Relaxed structures: Fddd TiGe2(010) on P63/mmc Al5C3N(0001)

3 cells of TiGe2(010) on 7 of Al5C3N(0001), with [301] along [5-4-10]; the film is strained by +1.2% and +0.6% in the plane and −0.1% along its normal. The learned potential PET-MAD placed the film on the substrate, for up to three pairs of terminations. DFT then relaxed up to 6 Å on each side of the interface, with the rest of the substrate held and the rest of the film rigid, and the same atoms of each slab alone.

The interface (70 Al, 42 C, 36 Ge, 14 N and 18 Ti atoms), relaxed in r2SCAN+rVV10:
180
Lattice="-1.6611 8.6315 0 -6.6445 -5.7543 0 0 0 46.08" pbc="T T F"
N -4.981 -2.881 6.659
N -6.642 -0.003 6.659
N -3.32 -0.003 6.659
N -8.303 2.874 6.659
N -4.981 2.874 6.659
N -1.659 2.874 6.659
N -3.32 5.751 6.659
Al -6.643 -1.921 6.798
Al -3.321 -1.921 6.798
Al -4.982 0.956 6.798
Al -1.66 0.956 6.798
Al -6.643 3.833 6.798
Al -3.321 3.833 6.798
Al -1.66 6.71 6.798
Al -4.982 -2.881 8.689
Al -6.643 -0.004 8.689
Al -3.321 -0.004 8.689
Al -4.982 2.873 8.689
Al -1.66 2.873 8.689
Al -3.321 5.75 8.689
Al -1.66 8.628 8.689
C -6.642 -1.922 9.009
C -3.32 -1.922 9.009
C -4.981 0.955 9.009
C -1.659 0.955 9.009
C -6.642 3.833 9.009
C -3.32 3.833 9.009
C -1.659 6.71 9.009
Al -6.644 -1.918 10.921
Al -3.322 -1.918 10.921
Al -4.983 0.959 10.921
Al -1.661 0.959 10.921
Al -6.644 3.836 10.921
Al -3.322 3.836 10.921
Al -1.661 6.714 10.921
C -4.983 -2.877 11.911
C -6.644 0 11.911
C -3.322 0 11.911
C 0 0 11.911
C -4.983 2.877 11.911
C -1.661 2.877 11.911
C -3.322 5.754 11.911
Al -6.644 -3.836 12.902
Al -4.983 -0.959 12.902
Al -1.661 -0.959 12.902
Al -6.644 1.918 12.902
Al -3.322 1.918 12.902
Al -4.983 4.795 12.902
Al -1.661 4.795 12.902
C -6.644 -3.836 14.818
C -4.983 -0.959 14.818
C -1.661 -0.959 14.818
C -6.644 1.918 14.818
C -3.322 1.918 14.818
C -4.983 4.795 14.818
C -1.661 4.795 14.818
Al -4.983 -2.877 15.11
Al -6.644 0 15.11
Al -3.322 0 15.11
Al 0 0 15.11
Al -4.983 2.877 15.11
Al -1.661 2.877 15.11
Al -3.322 5.754 15.11
Al -6.644 -3.836 17.1
N -4.983 -2.877 17.1
Al -4.983 -0.959 17.1
Al -1.661 -0.959 17.1
N -6.644 0 17.1
N -3.322 0 17.1
N 0 0 17.1
Al -6.644 1.918 17.1
Al -3.322 1.918 17.1
N -4.983 2.877 17.1
N -1.661 2.877 17.1
Al -4.983 4.795 17.1
Al -1.661 4.795 17.1
N -3.322 5.754 17.1
Al -4.983 -2.877 19.09
Al -6.644 0 19.09
Al -3.322 0 19.09
Al 0 0 19.09
Al -4.983 2.877 19.09
Al -1.661 2.877 19.09
Al -3.322 5.754 19.09
C -6.644 -3.836 19.382
C -4.983 -0.959 19.382
C -1.661 -0.959 19.382
C -6.644 1.918 19.382
C -3.322 1.918 19.382
C -4.983 4.795 19.382
C -1.661 4.795 19.382
Al -6.654 -3.808 21.295
Al -4.993 -0.975 21.294
Al -1.653 -0.949 21.296
Al -6.656 1.905 21.297
Al -3.332 1.919 21.297
Al -4.956 4.786 21.296
Al -1.655 4.797 21.311
C -4.997 -2.869 22.27
C -6.647 -0.001 22.322
C -3.328 0.003 22.281
C -0.01 0 22.268
C -4.971 2.865 22.287
C -1.648 2.894 22.318
C -3.312 5.744 22.299
Al -6.656 3.843 23.215
Al -3.326 -1.933 23.26
Al -4.981 0.931 23.264
Al -1.66 0.979 23.285
Al -3.297 3.827 23.323
Al -1.683 6.737 23.319
Al -6.628 -1.912 23.357
C -6.631 3.822 25.103
C -3.335 -1.941 25.16
C -4.976 0.931 25.196
C -1.659 0.976 25.204
C -6.619 -1.917 25.336
C -3.316 3.816 25.278
C -1.687 6.748 25.265
Al -5 2.894 25.403
Al -6.625 -5.706 25.507
Al -4.943 -2.933 25.512
Al -3.251 -0.06 25.508
Al -6.71 -0.002 25.562
Al -1.66 2.866 25.642
Al -3.351 5.758 25.579
Ge -5.079 0.949 27.307
Ge -6.293 -4.122 27.789
Ti -5.805 -1.577 28.098
Ge -3.498 5.688 28.099
Ti -4.034 3.193 28.3
Ti -2.379 7.976 28.419
Ge -3.394 -0.72 28.551
Ge -1.554 3.608 28.732
Ge -6.468 2.659 29.03
Ge -4.056 -3.404 29.48
Ge -7.346 0.255 29.575
Ge -2.39 1.331 29.66
Ti -6.548 -3.995 30.493
Ti -4.871 0.799 30.487
Ti -3.152 5.564 30.584
Ge -5.706 -1.592 31.058
Ge -0.747 -0.642 31.118
Ge -4.042 3.196 31.109
Ge -3.223 -1.111 31.841
Ge -6.536 2.711 31.831
Ge -1.534 3.655 31.847
Ti -5.693 5.119 32.426
Ti -7.361 0.313 32.472
Ti -2.387 1.27 32.477
Ge -6.53 -4.002 33.271
Ge -4.869 0.793 33.271
Ge -3.208 5.588 33.271
Ge -5.7 -1.606 34.007
Ge -4.039 3.189 34.007
Ge -2.378 7.985 34.007
Ti -3.208 -1.124 34.739
Ti -6.53 2.712 34.739
Ti -1.547 3.671 34.739
Ge -7.365 0.314 35.457
Ge -2.381 1.273 35.457
Ge -5.703 5.11 35.457
Ge -6.535 -4.004 36.087
Ge -4.874 0.792 36.087
Ge -3.213 5.587 36.087
Ti -5.702 -1.606 36.764
Ti -4.041 3.189 36.764
Ti -2.379 7.984 36.764
Ge -3.207 -1.131 37.71
Ge -6.529 2.705 37.71
Ge -1.546 3.664 37.71
Ge -7.356 0.307 38.329
Ge -2.373 1.266 38.329
Ge -5.695 5.102 38.329
Ti -6.525 -4.003 38.798
Ti -4.864 0.793 38.798
Ti -3.202 5.588 38.798
Ge -5.685 -1.611 39.502
Ge -4.024 3.185 39.502
Ge -2.362 7.98 39.502

The strained slab of Fddd TiGe2(010) alone (36 Ge and 18 Ti atoms), relaxed in r2SCAN+rVV10:
54
Lattice="-1.6611 8.6315 0 -6.6445 -5.7543 0 0 0 25.6" pbc="T T F"
Ge -6.686 -4.022 6.85
Ge -5.025 0.773 6.851
Ge -3.36 5.568 6.85
Ti -5.721 -1.649 7.577
Ti -4.06 3.147 7.577
Ti -2.399 7.942 7.577
Ge -3.249 -1.064 7.963
Ge -6.572 2.774 7.965
Ge -1.588 3.731 7.966
Ge -7.333 0.336 8.684
Ge -2.35 1.294 8.686
Ge -5.672 5.131 8.686
Ti -6.512 -4.019 9.645
Ti -4.851 0.776 9.645
Ti -3.19 5.571 9.645
Ge -5.704 -1.616 10.297
Ge -4.043 3.179 10.297
Ge -2.382 7.974 10.297
Ge -3.207 -1.134 10.975
Ge -6.53 2.703 10.975
Ge -1.546 3.662 10.974
Ti -7.356 0.306 11.616
Ti -2.373 1.265 11.616
Ti -5.695 5.101 11.616
Ge -6.526 -4.008 12.435
Ge -4.865 0.787 12.435
Ge -3.203 5.582 12.435
Ge -5.696 -1.612 13.171
Ge -4.035 3.183 13.171
Ge -2.374 7.979 13.171
Ti -3.203 -1.13 13.903
Ti -6.526 2.706 13.903
Ti -1.542 3.665 13.903
Ge -7.36 0.309 14.62
Ge -2.377 1.268 14.62
Ge -5.699 5.104 14.62
Ge -6.531 -4.01 15.25
Ge -4.87 0.786 15.25
Ge -3.209 5.581 15.25
Ti -5.697 -1.612 15.927
Ti -4.036 3.183 15.927
Ti -2.375 7.979 15.927
Ge -3.202 -1.137 16.874
Ge -6.525 2.699 16.874
Ge -1.541 3.658 16.874
Ge -7.352 0.301 17.492
Ge -2.368 1.26 17.492
Ge -5.69 5.096 17.492
Ti -6.52 -4.009 17.961
Ti -4.859 0.787 17.961
Ti -3.198 5.582 17.961
Ge -5.68 -1.616 18.666
Ge -4.019 3.179 18.666
Ge -2.358 7.974 18.666

The interface (70 Al, 42 C, 36 Ge, 14 N and 18 Ti atoms), relaxed in r2SCAN+rVV10:
180
Lattice="-1.6611 8.6315 0 -6.6445 -5.7543 0 0 0 46.08" pbc="T T F"
Al -4.984 -2.878 6.52
Al -6.645 -0.001 6.52
Al -3.323 -0.001 6.52
Al -0.001 -0.001 6.52
Al -4.984 2.876 6.52
Al -1.662 2.876 6.52
Al -3.323 5.753 6.52
C -6.645 -3.837 6.763
C -4.984 -0.96 6.763
C -1.662 -0.96 6.763
C -6.645 1.917 6.763
C -3.323 1.917 6.763
C -4.984 4.794 6.763
C -1.662 4.794 6.763
Al -6.641 -3.839 8.705
Al -4.98 -0.961 8.705
Al -1.658 -0.961 8.705
Al -6.641 1.916 8.705
Al -3.319 1.916 8.705
Al -4.98 4.793 8.705
Al -1.658 4.793 8.705
C -4.983 -2.879 9.712
C -6.644 -0.002 9.712
C -3.321 -0.002 9.712
C -4.983 2.875 9.712
C -1.66 2.875 9.712
C -3.321 5.753 9.712
C -1.66 8.63 9.712
Al -6.644 -1.919 10.697
Al -3.322 -1.919 10.697
Al -4.983 0.958 10.697
Al -1.661 0.958 10.697
Al -6.644 3.835 10.697
Al -3.322 3.835 10.697
Al -1.661 6.712 10.697
C -6.644 -1.918 12.61
C -3.322 -1.918 12.61
C -4.983 0.959 12.61
C -1.661 0.959 12.61
C -6.644 3.836 12.61
C -3.322 3.836 12.61
C -1.661 6.713 12.61
Al -4.983 -2.877 12.902
Al -6.644 0 12.902
Al -3.322 0 12.902
Al 0 0 12.902
Al -4.983 2.877 12.902
Al -1.661 2.877 12.902
Al -3.322 5.754 12.902
N -4.983 -2.877 14.893
Al -6.644 -1.918 14.893
Al -3.322 -1.918 14.893
N -6.644 0 14.893
N -3.322 0 14.893
N 0 0 14.893
Al -4.983 0.959 14.893
Al -1.661 0.959 14.893
N -4.983 2.877 14.893
N -1.661 2.877 14.893
Al -6.644 3.836 14.893
Al -3.322 3.836 14.893
N -3.322 5.754 14.893
Al -1.661 6.713 14.893
Al -4.983 -2.877 16.883
Al -6.644 0 16.883
Al -3.322 0 16.883
Al 0 0 16.883
Al -4.983 2.877 16.883
Al -1.661 2.877 16.883
Al -3.322 5.754 16.883
C -6.644 -1.918 17.175
C -3.322 -1.918 17.175
C -4.983 0.959 17.175
C -1.661 0.959 17.175
C -6.644 3.836 17.175
C -3.322 3.836 17.175
C -1.661 6.713 17.175
Al -6.644 -1.918 19.09
Al -3.322 -1.918 19.09
Al -4.983 0.959 19.09
Al -1.661 0.959 19.09
Al -6.644 3.836 19.09
Al -3.322 3.836 19.09
Al -1.661 6.713 19.09
C -4.983 -2.877 20.082
C -6.644 0 20.082
C -3.322 0 20.082
C 0 0 20.082
C -4.983 2.877 20.082
C -1.661 2.877 20.082
C -3.322 5.754 20.082
Al -6.644 -3.83 21.087
Al -4.996 -0.956 21.082
Al -1.657 -0.968 21.075
Al -6.645 1.91 21.078
Al -3.313 1.923 21.074
Al -4.983 4.802 21.077
Al -1.659 4.794 21.065
C -6.638 -3.827 23.013
C -4.994 -0.952 23.002
C -1.657 -0.968 22.991
C -6.645 1.914 22.99
C -3.31 1.918 22.989
C -4.987 4.802 22.991
C -1.659 4.79 22.96
Al -6.64 -5.751 23.295
Al -4.977 -2.864 23.307
Al -6.675 -0.012 23.329
Al -3.324 -0.009 23.264
Al -4.982 2.88 23.281
Al -1.653 2.906 23.32
Al -3.299 5.729 23.313
Al -3.318 1.922 25.149
Al -6.647 -3.844 25.225
Al -4.998 -0.952 25.245
Al -1.644 -0.975 25.165
Al -6.63 1.931 25.188
Al -4.975 4.784 25.201
N -6.645 0.02 25.334
N -3.307 -0.003 25.297
N -4.964 2.872 25.284
N -3.339 5.757 25.302
N -1.66 8.622 25.319
N -4.973 -2.867 25.375
N -1.665 2.858 25.351
Al -1.673 4.802 25.445
Ge -3.677 0.029 27.7
Ge -6.528 3.71 28.025
Ge -1.86 4.79 28.132
Ti -4.332 -2.416 28.451
Ti -2.617 2.332 28.595
Ti -7.614 1.416 28.7
Ge -6.749 -3.005 28.948
Ge -3.567 6.932 28.855
Ge -5.079 1.826 29.259
Ge -4.292 4.384 29.642
Ge -5.92 -0.598 29.784
Ge -0.965 0.477 29.861
Ti -3.438 -0.03 30.725
Ti -6.799 3.794 30.745
Ti -1.769 4.746 30.741
Ge -4.277 -2.437 31.305
Ge -7.623 1.387 31.382
Ge -2.614 2.374 31.355
Ge -6.764 -2.917 32.064
Ge -5.11 1.881 32.051
Ge -3.463 6.684 32.058
Ti -5.942 -0.515 32.694
Ti -0.964 0.444 32.7
Ti -4.279 4.283 32.659
Ge -3.45 -0.036 33.504
Ge -6.773 3.8 33.504
Ge -1.789 4.759 33.504
Ge -4.282 -2.435 34.24
Ge -7.604 1.401 34.24
Ge -2.621 2.36 34.24
Ti -6.773 -2.913 34.971
Ti -5.112 1.883 34.971
Ti -3.45 6.678 34.971
Ge -5.946 -0.515 35.689
Ge -0.963 0.444 35.689
Ge -4.285 4.28 35.689
Ge -3.455 -0.038 36.319
Ge -6.778 3.798 36.319
Ge -1.794 4.757 36.319
Ti -4.283 -2.435 36.996
Ti -7.605 1.401 36.996
Ti -2.622 2.36 36.996
Ge -6.771 -2.92 37.942
Ge -5.11 1.876 37.942
Ge -3.449 6.671 37.942
Ge -5.937 -0.522 38.561
Ge -0.954 0.437 38.561
Ge -4.276 4.273 38.561
Ti -3.445 -0.037 39.03
Ti -6.767 3.8 39.03
Ti -1.784 4.759 39.03
Ge -4.266 -2.44 39.734
Ge -7.588 1.396 39.734
Ge -2.605 2.355 39.734
